Relaxed structures: Pmmn Cu3Al(100) on P63/mmc InSe(0001)

4 cells of Cu3Al(100) on 7 of InSe(0001), with [012] along [5-4-10]; the film is strained by +4.5% and +2.5% in the plane and −1.8% along its normal. The learned potential PET-MAD placed the film on the substrate, for up to three pairs of terminations. DFT then relaxed up to 6 Å on each side of the interface, with the rest of the substrate held and the rest of the film rigid, and the same atoms of each slab alone.

The interface (24 Al, 72 Cu, 42 In and 42 Se atoms), relaxed in r2SCAN+rVV10:
180
Lattice="-2.0128 10.4589 0 -8.0513 -6.9726 0 0 0 48" pbc="T T F"
Se -8.045 -4.643 6.511
Se -6.032 -1.156 6.511
Se -2.006 -1.156 6.511
Se -8.045 2.33 6.511
Se -4.019 2.33 6.511
Se -6.032 5.816 6.511
Se -2.006 5.816 6.511
In -8.045 -2.317 7.781
In -4.02 -2.317 7.781
In -6.033 1.17 7.781
In -2.007 1.17 7.781
In -8.045 4.656 7.781
In -4.02 4.656 7.781
In -2.007 8.142 7.781
In -8.051 -2.324 10.579
In -4.026 -2.324 10.579
In -6.038 1.162 10.579
In -2.013 1.162 10.579
In -8.051 4.648 10.579
In -4.026 4.648 10.579
In -2.013 8.135 10.579
Se -8.051 -4.648 11.846
Se -6.038 -1.162 11.846
Se -2.013 -1.162 11.846
Se -8.051 2.324 11.846
Se -4.026 2.324 11.846
Se -6.038 5.811 11.846
Se -2.013 5.811 11.846
Se -8.051 -2.324 14.975
Se -4.026 -2.324 14.975
Se -6.038 1.162 14.975
Se -2.013 1.162 14.975
Se -8.051 4.648 14.975
Se -4.026 4.648 14.975
Se -2.013 8.135 14.975
In -8.051 -4.648 16.243
In -6.038 -1.162 16.243
In -2.013 -1.162 16.243
In -8.051 2.324 16.243
In -4.026 2.324 16.243
In -6.038 5.811 16.243
In -2.013 5.811 16.243
In -8.051 -4.648 19.034
In -6.038 -1.162 19.034
In -2.013 -1.162 19.034
In -8.051 2.324 19.034
In -4.026 2.324 19.034
In -6.038 5.811 19.034
In -2.013 5.811 19.034
Se -8.051 -2.324 20.302
Se -4.026 -2.324 20.302
Se -6.038 1.162 20.302
Se -2.013 1.162 20.302
Se -8.051 4.648 20.302
Se -4.026 4.648 20.302
Se -2.013 8.135 20.302
Se -8.051 -4.648 23.431
Se -6.038 -1.162 23.431
Se -2.013 -1.162 23.431
Se -8.051 2.324 23.431
Se -4.026 2.324 23.431
Se -6.038 5.811 23.431
Se -2.013 5.811 23.431
In -8.055 -2.321 24.681
In -4.024 -2.331 24.684
In -6.041 1.155 24.674
In -2.014 1.159 24.683
In -4.023 4.646 24.707
In -8.054 4.652 24.686
In -2.007 8.133 24.689
In -4.013 -2.396 27.493
In -8.074 -2.249 27.479
In -6.028 1.126 27.468
In -2.005 1.166 27.485
In -7.996 4.688 27.49
In -3.981 4.669 27.543
In -1.955 8.106 27.497
Se -8.054 -4.587 28.78
Se -1.984 -1.18 28.779
Se -4.043 2.283 28.838
Se -7.993 2.363 28.831
Se -6.013 -1.217 28.875
Se -6.011 5.776 28.991
Se -1.994 5.86 29.001
Cu -8.277 -4.072 31.218
Cu -1.734 -1.421 31.226
Cu -4.733 2.048 31.243
Cu -7.285 2.907 31.242
Cu -5.746 -4.918 31.331
Cu -6.243 -2.286 31.258
Cu -8.765 -1.424 31.295
Cu -4.237 -0.566 31.343
Cu -9.28 1.189 31.336
Cu -5.255 4.673 31.3
Cu -3.238 6.413 31.3
Al -7.791 -6.658 31.396
Al -3.75 -3.159 31.378
Al -6.78 0.336 31.385
Cu -2.243 1.185 31.373
Al -2.736 3.779 31.389
Al -6.765 -3.753 33.278
Cu -4.78 -1.996 33.347
Cu -7.245 -1.164 33.312
Al -2.711 -0.293 33.33
Cu -5.231 0.612 33.31
Cu -0.722 1.52 33.342
Al -5.757 3.206 33.271
Cu -8.244 4.072 33.309
Cu -1.194 4.084 33.303
Cu -3.753 4.985 33.321
Cu -6.242 5.821 33.34
Al -1.715 6.684 33.329
Cu -4.218 7.585 33.304
Cu -2.251 9.289 33.322
Cu -7.791 1.511 33.355
Cu -3.268 2.328 33.35
Al -7.764 -6.67 35.324
Cu -5.759 -4.927 35.331
Cu -8.263 -4.03 35.347
Al -3.735 -3.176 35.334
Cu -6.281 -2.311 35.343
Cu -8.763 -1.444 35.345
Cu -4.246 -0.55 35.338
Al -6.759 0.303 35.327
Cu -9.298 1.183 35.344
Cu -2.24 1.189 35.339
Cu -7.253 2.943 35.346
Al -2.728 3.799 35.327
Cu -5.262 4.665 35.334
Cu -3.244 6.418 35.341
Cu -1.729 -1.444 35.361
Cu -4.763 2.048 35.353
Al -6.764 -3.744 37.37
Cu -4.744 -2.007 37.371
Cu -7.252 -1.138 37.372
Al -2.738 -0.258 37.37
Cu -5.246 0.602 37.368
Cu -7.763 1.479 37.371
Cu -0.718 1.479 37.371
Cu -3.226 2.348 37.372
Al -5.757 3.228 37.37
Cu -8.265 4.088 37.368
Cu -1.22 4.088 37.368
Cu -3.737 4.965 37.371
Cu -6.245 5.834 37.372
Al -1.732 6.715 37.37
Cu -4.239 7.574 37.368
Cu -2.219 9.321 37.372
Al -7.759 -6.661 39.413
Cu -5.752 -4.914 39.387
Cu -8.261 -4.034 39.399
Al -3.733 -3.174 39.413
Cu -6.257 -2.306 39.399
Cu -8.771 -1.428 39.387
Cu -1.726 -1.428 39.387
Cu -4.235 -0.548 39.399
Al -6.752 0.312 39.413
Cu -9.276 1.18 39.399
Cu -2.231 1.18 39.399
Cu -4.745 2.058 39.387
Cu -7.255 2.938 39.399
Al -2.727 3.798 39.413
Cu -5.25 4.667 39.399
Cu -3.229 6.425 39.399
Cu -4.744 -2.006 41.414
Cu -7.264 -1.136 41.417
Cu -5.243 0.62 41.416
Cu -7.764 1.48 41.414
Cu -0.719 1.48 41.414
Cu -3.239 2.35 41.417
Cu -8.263 4.106 41.416
Cu -1.218 4.106 41.416
Cu -3.738 4.967 41.414
Cu -6.258 5.836 41.417
Cu -4.237 7.592 41.416
Cu -2.232 9.323 41.417
Al -6.757 -3.75 41.493
Al -2.731 -0.264 41.493
Al -5.75 3.223 41.493
Al -1.725 6.709 41.493

The strained slab of Pmmn Cu3Al(100) alone (24 Al and 72 Cu atoms), relaxed in r2SCAN+rVV10:
96
Lattice="-2.0128 10.4589 0 -8.0513 -6.9726 0 0 0 24" pbc="T T F"
Al -7.773 -6.626 6.869
Cu -5.749 -4.897 6.946
Cu -8.263 -4.029 6.937
Al -3.747 -3.139 6.869
Cu -6.246 -2.277 6.942
Cu -8.769 -1.41 6.946
Cu -1.723 -1.411 6.946
Cu -4.238 -0.543 6.937
Al -6.766 0.347 6.869
Cu -9.265 1.208 6.942
Cu -2.221 1.209 6.942
Cu -4.743 2.076 6.946
Cu -7.257 2.943 6.937
Al -2.741 3.833 6.869
Cu -5.24 4.695 6.942
Cu -3.231 6.43 6.937
Cu -7.26 -1.131 8.943
Cu -5.267 0.589 8.95
Cu -3.234 2.356 8.943
Cu -8.287 4.075 8.95
Cu -1.242 4.075 8.949
Cu -6.253 5.842 8.944
Cu -4.261 7.561 8.95
Cu -2.227 9.328 8.944
Al -6.774 -3.751 8.953
Cu -4.752 -2.015 8.972
Al -2.748 -0.265 8.954
Cu -7.771 1.471 8.972
Cu -0.726 1.471 8.971
Al -5.768 3.221 8.953
Cu -3.746 4.957 8.972
Al -1.742 6.708 8.954
Al -7.78 -6.671 10.985
Cu -5.761 -4.934 10.979
Cu -8.281 -4.048 10.983
Al -3.754 -3.185 10.985
Cu -6.286 -2.301 10.98
Cu -8.78 -1.447 10.979
Cu -1.735 -1.448 10.979
Cu -4.255 -0.562 10.983
Al -6.773 0.301 10.985
Cu -9.306 1.185 10.981
Cu -2.261 1.185 10.98
Cu -4.754 2.039 10.979
Cu -7.275 2.924 10.983
Al -2.747 3.788 10.985
Cu -5.28 4.671 10.98
Cu -3.249 6.411 10.983
Al -6.772 -3.744 13.016
Cu -4.752 -2.007 13.017
Cu -7.26 -1.138 13.017
Al -2.746 -0.257 13.016
Cu -5.254 0.602 13.014
Cu -7.771 1.479 13.017
Cu -0.727 1.479 13.017
Cu -3.234 2.349 13.017
Al -5.766 3.229 13.016
Cu -8.274 4.089 13.014
Cu -1.229 4.089 13.014
Cu -3.746 4.966 13.017
Cu -6.254 5.835 13.017
Al -1.74 6.715 13.016
Cu -4.248 7.575 13.014
Cu -2.228 9.321 13.017
Cu -5.76 -4.914 15.033
Cu -8.269 -4.034 15.044
Cu -6.265 -2.305 15.045
Cu -8.779 -1.427 15.033
Cu -1.734 -1.427 15.033
Cu -4.244 -0.547 15.044
Cu -9.284 1.181 15.045
Cu -2.239 1.181 15.045
Cu -4.754 2.059 15.033
Cu -7.263 2.939 15.044
Cu -5.259 4.667 15.045
Cu -3.237 6.425 15.044
Al -7.767 -6.66 15.058
Al -3.741 -3.174 15.058
Al -6.761 0.312 15.058
Al -2.735 3.799 15.058
Al -6.765 -3.749 17.139
Cu -4.753 -2.005 17.06
Cu -7.272 -1.136 17.063
Al -2.74 -0.263 17.139
Cu -5.252 0.62 17.062
Cu -7.772 1.481 17.06
Cu -0.727 1.481 17.06
Cu -3.247 2.35 17.063
Al -5.759 3.223 17.139
Cu -8.271 4.107 17.062
Cu -1.226 4.107 17.062
Cu -3.746 4.967 17.06
Cu -6.266 5.837 17.063
Al -1.733 6.709 17.139
Cu -4.245 7.593 17.062
Cu -2.24 9.323 17.063
